Relaxed structures: Pm-3m NbIr3(100) on P4/mmm FePd(100)

2 cells of NbIr3(100) on 3 of FePd(100), with [010] along [001]; the film is strained by +4.2% and −4.3% in the plane and +0.4% along its normal. The learned potential PET-MAD placed the film on the substrate, for up to three pairs of terminations. DFT then relaxed up to 6 Å on each side of the interface, with the rest of the substrate held and the rest of the film rigid, and the same atoms of each slab alone.

The interface (15 Fe, 18 Ir, 6 Nb and 15 Pd atoms), relaxed in r2SCAN+rVV10:
54
Lattice="0 3.7214 0 -8.0997 0 0 0 0 38.4" pbc="T T F"
Pd -6.75 1.861 7.308
Pd -4.05 1.861 7.308
Pd -1.35 1.861 7.308
Fe -5.4 0 8.658
Fe -2.7 0 8.658
Fe 0 0 8.658
Pd -6.75 1.861 10.008
Pd -4.05 1.861 10.008
Pd -1.35 1.861 10.008
Fe -5.4 0 11.357
Fe -2.7 0 11.357
Fe 0 0 11.357
Pd -6.75 1.861 12.707
Pd -4.05 1.861 12.707
Pd -1.35 1.861 12.707
Fe -5.4 0 14.057
Fe -2.7 0 14.057
Fe 0 0 14.057
Pd -6.748 1.861 15.393
Pd -4.053 1.861 15.393
Pd -1.351 1.861 15.398
Fe -8.092 0.001 16.689
Fe -5.401 0.001 16.721
Fe -2.711 0.001 16.689
Pd -6.741 1.863 18.131
Pd -4.063 1.863 18.131
Pd -1.352 1.862 18.12
Fe -8.091 0.001 19.257
Fe -2.713 0.001 19.257
Fe -5.402 0.004 19.467
Nb -1.354 1.869 21.302
Nb -5.404 1.869 21.376
Ir -7.387 0.009 21.494
Ir -3.421 0.009 21.494
Ir -1.354 0.009 23.3
Ir -7.442 1.869 23.331
Ir -3.366 1.869 23.331
Ir -5.404 0.009 23.391
Ir -7.436 0.009 25.319
Ir -3.371 0.009 25.319
Nb -5.404 1.869 25.336
Nb -1.354 1.869 25.323
Ir -5.403 0.009 27.234
Ir -1.354 0.009 27.234
Ir -7.43 1.869 27.255
Ir -3.38 1.869 27.255
Ir -7.431 0.007 29.222
Ir -3.381 0.007 29.222
Nb -5.402 1.87 29.28
Nb -1.353 1.87 29.28
Ir -5.401 0.011 31.044
Ir -1.351 0.011 31.044
Ir -7.426 1.867 31.075
Ir -3.376 1.867 31.075

The strained slab of Pm-3m NbIr3(100) alone (18 Ir and 6 Nb atoms), relaxed in r2SCAN+rVV10:
24
Lattice="0 3.7214 0 -8.0997 0 0 0 0 23.04" pbc="T T F"
Ir -7.424 0.015 6.749
Ir -3.374 0.015 6.749
Nb -5.399 1.876 6.686
Nb -1.349 1.876 6.686
Ir -5.399 0.015 8.613
Ir -1.349 0.015 8.613
Ir -7.424 1.876 8.595
Ir -3.374 1.876 8.595
Ir -7.423 0.015 10.586
Ir -3.373 0.015 10.586
Nb -5.399 1.876 10.59
Nb -1.349 1.876 10.59
Ir -5.398 0.015 12.492
Ir -1.349 0.015 12.492
Ir -7.425 1.876 12.514
Ir -3.375 1.876 12.514
Ir -7.426 0.013 14.481
Ir -3.376 0.013 14.481
Nb -5.397 1.876 14.539
Nb -1.347 1.876 14.539
Ir -5.396 0.018 16.302
Ir -1.347 0.018 16.302
Ir -7.421 1.873 16.333
Ir -3.371 1.873 16.333

The interface (15 Fe, 18 Ir, 6 Nb and 15 Pd atoms), relaxed in r2SCAN+rVV10:
54
Lattice="0 3.7214 0 -8.0997 0 0 0 0 38.4" pbc="T T F"
Pd -6.75 1.861 7.311
Pd -4.05 1.861 7.311
Pd -1.35 1.861 7.311
Fe -5.4 0 8.661
Fe -2.7 0 8.661
Fe 0 0 8.661
Pd -6.75 1.861 10.011
Pd -4.05 1.861 10.011
Pd -1.35 1.861 10.011
Fe -5.4 0 11.361
Fe -2.7 0 11.361
Fe 0 0 11.361
Pd -6.75 1.861 12.711
Pd -4.05 1.861 12.711
Pd -1.35 1.861 12.711
Fe -5.4 0 14.061
Fe -2.7 0 14.061
Fe 0 0 14.061
Pd -6.75 1.861 15.376
Pd -4.041 1.861 15.411
Pd -1.359 1.861 15.411
Fe -5.381 0.001 16.677
Fe -2.699 0.001 16.746
Fe -0.017 0.001 16.676
Pd -6.749 1.859 18.046
Pd -4.029 1.864 18.167
Pd -1.368 1.864 18.167
Fe -7.998 3.719 19.199
Fe -5.5 3.719 19.201
Fe -2.696 0.015 19.555
Ir -6.743 1.887 21.04
Ir -2.692 1.884 21.263
Ir -4.668 0.026 21.372
Ir -0.718 0.026 21.374
Ir -6.743 0.026 23.129
Nb -4.728 1.887 23.11
Nb -0.658 1.887 23.111
Ir -2.693 0.024 23.247
Ir -6.742 1.886 25.144
Ir -4.724 0.025 25.169
Ir -0.661 0.025 25.169
Ir -2.693 1.886 25.173
Nb -4.718 1.887 27.046
Nb -0.668 1.887 27.046
Ir -6.743 0.025 27.095
Ir -2.693 0.025 27.095
Ir -4.715 0.023 29.05
Ir -0.665 0.023 29.05
Ir -6.739 1.885 29.075
Ir -2.69 1.885 29.075
Ir -6.738 0.022 30.948
Ir -2.688 0.022 30.948
Nb -4.713 1.886 30.953
Nb -0.663 1.886 30.953

The strained slab of Pm-3m NbIr3(100) alone (18 Ir and 6 Nb atoms), relaxed in r2SCAN+rVV10:
24
Lattice="0 3.7214 0 -8.0997 0 0 0 0 23.04" pbc="T T F"
Ir -4.714 0.038 6.736
Ir -0.664 0.038 6.736
Ir -6.739 1.899 6.71
Ir -2.689 1.899 6.71
Nb -4.715 1.899 8.482
Nb -0.665 1.899 8.482
Ir -6.74 0.038 8.577
Ir -2.69 0.038 8.577
Ir -4.714 0.038 10.542
Ir -0.664 0.038 10.542
Ir -6.739 1.899 10.536
Ir -2.689 1.899 10.536
Nb -4.715 1.9 12.427
Nb -0.665 1.9 12.427
Ir -6.74 0.038 12.476
Ir -2.69 0.038 12.476
Ir -4.712 0.036 14.431
Ir -0.662 0.036 14.431
Ir -6.736 1.898 14.456
Ir -2.687 1.898 14.456
Ir -6.735 0.035 16.329
Ir -2.685 0.035 16.329
Nb -4.71 1.899 16.334
Nb -0.66 1.899 16.334
